Relaxed surfaces of Ba5Te3I3 (C2/m)

Miller indices refer to the conventional cell with roughly a = 15.8 Å, b = 7.0 Å, c = 10.1 Å, beta = 108.5°. A slab's termination, or an adsorbate's site, needn't be the most stable one. Unless it was free, the lattice is the bulk crystal's, which may come from another functional.

A (001) slab (10 Ba, 6 I and 6 Te atoms), relaxed in r2SCAN with the first 11 atoms held:
22
Lattice="6.9976 0 0 -3.4988 7.8164 0 0 0 33.2297" pbc="T T F"
Ba 0 4.746 12.655
Te 3.499 4.683 12.667
Ba 3.499 1.645 14.167
I 0 1.581 14.372
I 0 6.342 15.867
I 3.499 3.286 17.362
Ba 0 3.222 17.568
Ba 3.499 0.121 19.079
Te 0 0.184 19.068
Te 0 4.867 20.598
Ba 3.499 4.867 20.598
I 3.499 6.212 7.825
Ba 0 6.125 8.286
Te 0 3.085 9.498
Ba 3.499 3.155 9.716
Te 3.499 0.026 11.126
Ba 3.499 7.815 11.139
Te 3.499 1.702 22.089
Ba 0 1.808 22.231
Ba 0 6.479 23.704
I 3.499 6.436 23.759
I 0 3.503 25.189

A (001) slab (20 Ba, 12 I and 12 Te atoms), relaxed in r2SCAN:
44
Lattice="8.5637 0 0 -2.8459 12.7738 0 0 0 34.725" pbc="T T F"
I 2.679 2.622 7.97
I 7.125 0.58 9.422
I 1.405 7.093 9.411
Ba 0.002 3.817 9.594
Ba 2.702 10.297 9.769
Ba 4.216 1.966 10.992
Te 5.759 5.137 11.056
Te -0.027 11.467 11.121
Ba -1.373 8.268 11.291
Te 1.43 3.195 12.62
Ba 2.887 6.379 12.644
Te 4.304 9.571 12.624
Ba 8.547 0.002 12.671
Te 5.669 1.292 14.102
Ba 7.18 4.435 14.151
Ba 1.496 10.843 14.202
Te 0.044 7.646 14.259
Ba 2.935 2.522 15.667
Ba 5.79 8.906 15.707
I 4.298 5.741 15.851
I -1.411 12.134 15.878
I 0.069 3.768 17.343
I 2.957 10.211 17.382
I 4.437 1.845 18.847
I -1.272 8.238 18.874
Ba 5.799 5.073 19.018
Ba 0.09 11.457 19.058
Ba 1.53 3.135 20.523
Te 2.982 6.332 20.466
Ba 4.41 9.544 20.573
Te -2.644 12.687 20.622
Ba 5.888 1.203 22.054
Te 7.286 4.408 22.101
Ba 0.139 7.6 22.081
Te 1.596 10.784 22.105
Ba 4.399 5.711 23.434
Te 3.052 2.512 23.604
Te 5.83 8.842 23.669
Ba -1.19 12.012 23.733
Ba 0.323 3.682 24.956
Ba 3.024 10.162 25.131
I 7.31 0.625 25.302
I 1.621 6.886 25.314
I 0.347 11.357 26.755

A (101) slab (15 Ba, 9 I and 9 Te atoms), relaxed in r2SCAN:
33
Lattice="6.9976 0 0 0 20.8528 0 0 0 23.0935" pbc="T T F"
Te 0 3.402 7.642
Te 0 10.434 7.914
I 3.499 13.889 7.919
I 3.499 0.003 8.019
Ba 3.499 3.549 8.04
Ba 0 6.876 8.005
Te 3.499 6.905 7.995
Ba 0 0.083 8.131
Ba 3.499 10.322 8.102
I 0 17.422 8.077
Ba 0 13.876 8.177
Ba 0 10.454 11.45
I 3.499 3.461 11.547
I 0 6.826 11.516
Ba 3.499 7.044 11.474
Te 3.499 10.413 11.471
Te 0 13.888 11.547
Ba 3.499 13.888 11.547
I 0 0.096 11.578
Ba 0 17.321 11.644
Te 3.499 17.362 11.622
Ba 3.499 20.731 11.619
Ba 0 13.899 14.916
Ba 0 6.839 14.962
I 0 10.353 15.017
Ba 3.499 17.453 14.991
Ba 0 0.046 15.088
Te 3.499 0.017 15.098
Ba 3.499 3.373 15.053
I 3.499 6.919 15.075
I 3.499 13.886 15.174
Te 0 17.341 15.18
Te 0 3.52 15.451

A (010) slab (15 Ba, 9 I and 9 Te atoms), relaxed in r2SCAN:
33
Lattice="9.9115 0 0 4.6521 14.9246 0 0 0 22.7976" pbc="T T F"
I 7.282 7.462 7.34
I 7.341 2.561 7.834
Te 2.326 7.462 7.826
I 7.223 12.364 7.834
Te 2.265 2.583 7.894
Ba 4.636 4.919 7.94
Ba 9.927 10.006 7.94
Te 12.299 12.342 7.894
Ba 0 0 7.998
Ba 9.866 5.02 8.063
Ba 4.697 9.905 8.063
Te 0 0 11.399
I 4.956 0 11.399
Ba 2.343 2.499 11.399
Ba 7.462 2.457 11.399
I 4.944 5.003 11.399
Te 9.77 4.993 11.399
Ba 2.326 7.462 11.399
Te 4.793 9.931 11.399
I 9.62 9.922 11.399
Ba 12.22 12.426 11.399
Ba 7.101 12.468 11.399
Ba 9.866 5.02 14.734
Ba 4.697 9.905 14.734
Ba 0 0 14.799
Te 2.265 2.583 14.903
Ba 4.636 4.919 14.858
Ba 9.927 10.006 14.858
Te 12.299 12.342 14.903
I 7.341 2.561 14.963
Te 2.326 7.462 14.971
I 7.223 12.364 14.963
I 7.282 7.462 15.458

A (201) slab (20 Ba, 12 I and 12 Te atoms), relaxed in r2SCAN with the first 20 atoms held:
44
Lattice="6.9976 0 0 0 28.6666 0 0 0 26.1204" pbc="T T F"
Ba 0 13.568 11.262
Ba 3.499 27.901 11.262
I 3.499 13.385 11.374
I 0 27.718 11.374
Te 3.499 2.507 12.142
Te 0 16.84 12.142
Ba 0 2.562 12.174
Ba 3.499 16.895 12.174
Te 0 5.871 13.06
Ba 3.499 5.871 13.06
Ba 0 20.204 13.06
Te 3.499 20.204 13.06
Ba 0 9.18 13.946
Ba 3.499 23.513 13.946
Te 3.499 9.235 13.979
Te 0 23.568 13.979
I 0 12.691 14.746
I 3.499 27.024 14.746
Ba 3.499 12.508 14.858
Ba 0 26.841 14.858
Te 3.499 0.009 7.911
Ba 0 0.183 8.06
Te 0 3.482 8.726
Te 3.499 17.876 8.773
Ba 3.499 3.28 8.865
Ba 0 17.847 8.931
I 3.499 6.794 9.557
I 0 21.218 9.592
Ba 0 6.736 9.813
Ba 3.499 21.095 9.819
I 0 10.172 10.495
I 3.499 24.476 10.56
I 0 1.6 15.56
I 3.499 15.903 15.626
Ba 0 4.98 16.302
Ba 3.499 19.34 16.308
I 3.499 4.858 16.528
I 0 19.281 16.564
Ba 3.499 8.229 17.19
Te 0 8.199 17.347
Ba 0 22.796 17.256
Te 3.499 22.593 17.394
Ba 3.499 25.892 18.06
Te 0 26.066 18.209
